Relaxed surfaces of PdV2O6 (C2/c)

Miller indices refer to the conventional cell with roughly a = 10.3 Å, b = 8.6 Å, c = 6.1 Å, beta = 94.5°. A slab's termination, or an adsorbate's site, needn't be the most stable one. Unless it was free, the lattice is the bulk crystal's, which may come from another functional.

A (021) slab with H added as an adsorbate (1 H, 36 O, 6 Pd and 12 V atoms, net moment 1 μB), relaxed in r2SCAN with the first 38 atoms held:
55
Lattice="8.4461 0 0 3.2205 8.6618 0 0 0 25.7195" pbc="T T F"
O 4.776 0.756 6.957
O 9.429 6.831 6.974
O 2.553 4.386 7.127
O 4.97 5.648 7.083
O 6.283 3.18 7.232
Pd 4.433 3.792 7.18
V 8.447 8.131 7.801
V 9.924 5.42 7.912
O 8.353 1.758 8.144
O 6.997 7.207 8.293
O 4.346 7.976 8.304
O 8.451 4.541 8.356
V 5.356 6.648 8.392
V 7.418 3.101 8.452
O 6.066 0.009 9.172
O 10.599 6.06 9.299
Pd 1.209 0.96 9.381
O 5.141 5.745 9.89
O 6.573 2.961 10.009
O 1.212 2.646 10.411
Pd 10.535 7.731 10.389
O 2.532 0.082 10.54
V 4.303 5.592 11.446
O 7.347 0.706 11.51
V 6.324 2.018 11.495
O 3.286 4.144 11.521
O 7.772 7.301 11.538
O 4.653 1.458 11.699
V 1.615 3.584 11.725
O 9.038 4.896 11.71
O 3.387 6.962 11.681
V 3.636 0.009 11.774
O 5.407 5.519 12.68
O 6.727 2.956 12.809
Pd 9.071 6.532 12.83
O 1.366 2.641 13.21
O 6.018 8.518 13.329
Pd 6.73 4.641 13.839
O 9.013 8.23 13.878
O 10.283 5.687 14.172
O 8.093 1.005 14.846
V 9.018 2.517 14.786
V 5.801 7.537 14.815
O 6.903 6.272 14.92
O 8.03 3.825 15.064
O 4.162 6.818 15.061
V 6.548 0.227 15.227
V 2.646 6.157 15.536
O 5.553 1.276 16.005
Pd 3.622 1.817 15.99
O 1.733 2.565 15.991
O 6.136 8.514 16.073
O 10.202 7.475 16.259
H 2.292 4.011 16.509
O 2.827 4.841 16.649

A (021) slab with H added as an adsorbate (1 H, 36 O, 6 Pd and 12 V atoms, net moment 1 μB), relaxed in r2SCAN with the first 38 atoms held:
55
Lattice="8.4461 0 0 3.2205 8.6618 0 0 0 25.7195" pbc="T T F"
O 4.776 0.756 6.957
O 9.429 6.831 6.974
O 2.553 4.386 7.127
O 4.97 5.648 7.083
O 6.283 3.18 7.232
Pd 4.433 3.792 7.18
V 8.447 8.131 7.801
V 9.924 5.42 7.912
O 8.353 1.758 8.144
O 6.997 7.207 8.293
O 4.346 7.976 8.304
O 8.451 4.541 8.356
V 5.356 6.648 8.392
V 7.418 3.101 8.452
O 6.066 0.009 9.172
O 10.599 6.06 9.299
Pd 1.209 0.96 9.381
O 5.141 5.745 9.89
O 6.573 2.961 10.009
O 1.212 2.646 10.411
Pd 10.535 7.731 10.389
O 2.532 0.082 10.54
V 4.303 5.592 11.446
O 7.347 0.706 11.51
V 6.324 2.018 11.495
O 3.286 4.144 11.521
O 7.772 7.301 11.538
O 4.653 1.458 11.699
V 1.615 3.584 11.725
O 9.038 4.896 11.71
O 3.387 6.962 11.681
V 3.636 0.009 11.774
O 5.407 5.519 12.68
O 6.727 2.956 12.809
Pd 9.071 6.532 12.83
O 1.366 2.641 13.21
O 6.018 8.518 13.329
Pd 6.73 4.641 13.839
O 8.973 8.186 13.952
O 10.299 5.562 14.064
V 8.962 2.521 14.773
V 5.806 7.588 14.83
O 7.976 1 14.876
O 6.836 6.262 14.955
O 4.099 7.038 14.974
O 7.99 3.844 15.106
V 6.484 0.217 15.28
V 2.779 5.996 15.397
O 5.465 1.261 16.017
Pd 3.529 1.933 16.035
O 1.587 2.473 16.007
O 3.281 4.674 16.145
O 6.177 8.563 16.087
O 10.106 7.294 16.36
H 9.374 6.965 16.898

A (021) slab (36 O, 6 Pd and 12 V atoms), relaxed in r2SCAN with the first 38 atoms held:
54
Lattice="8.4461 0 0 3.2205 8.6618 0 0 0 25.7195" pbc="T T F"
O 4.776 0.756 6.957
O 9.429 6.831 6.974
O 2.553 4.386 7.127
O 4.97 5.648 7.083
O 6.283 3.18 7.232
Pd 4.433 3.792 7.18
V 8.447 8.131 7.801
V 9.924 5.42 7.912
O 8.353 1.758 8.144
O 6.997 7.207 8.293
O 4.346 7.976 8.304
O 8.451 4.541 8.356
V 5.356 6.648 8.392
V 7.418 3.101 8.452
O 6.066 0.009 9.172
O 10.599 6.06 9.299
Pd 1.209 0.96 9.381
O 5.141 5.745 9.89
O 6.573 2.961 10.009
O 1.212 2.646 10.411
Pd 10.535 7.731 10.389
O 2.532 0.082 10.54
V 4.303 5.592 11.446
O 7.347 0.706 11.51
V 6.324 2.018 11.495
O 3.286 4.144 11.521
O 7.772 7.301 11.538
O 4.653 1.458 11.699
V 1.615 3.584 11.725
O 9.038 4.896 11.71
O 3.387 6.962 11.681
V 3.636 0.009 11.774
O 5.407 5.519 12.68
O 6.727 2.956 12.809
Pd 9.071 6.532 12.83
O 1.366 2.641 13.21
O 6.018 8.518 13.329
Pd 6.73 4.641 13.839
O 9.003 8.203 13.92
O 10.319 5.593 14.048
V 8.966 2.5 14.767
V 5.803 7.615 14.828
O 7.933 1.06 14.861
O 6.813 6.286 14.915
O 4.162 7.057 14.927
O 8.032 3.844 15.076
V 6.46 0.182 15.306
V 2.712 6.133 15.42
Pd 3.506 1.809 16.039
O 1.654 2.42 15.987
O 5.385 1.216 16.091
O 6.191 8.613 16.137
O 10.176 7.433 16.245
O 3.161 4.845 16.265
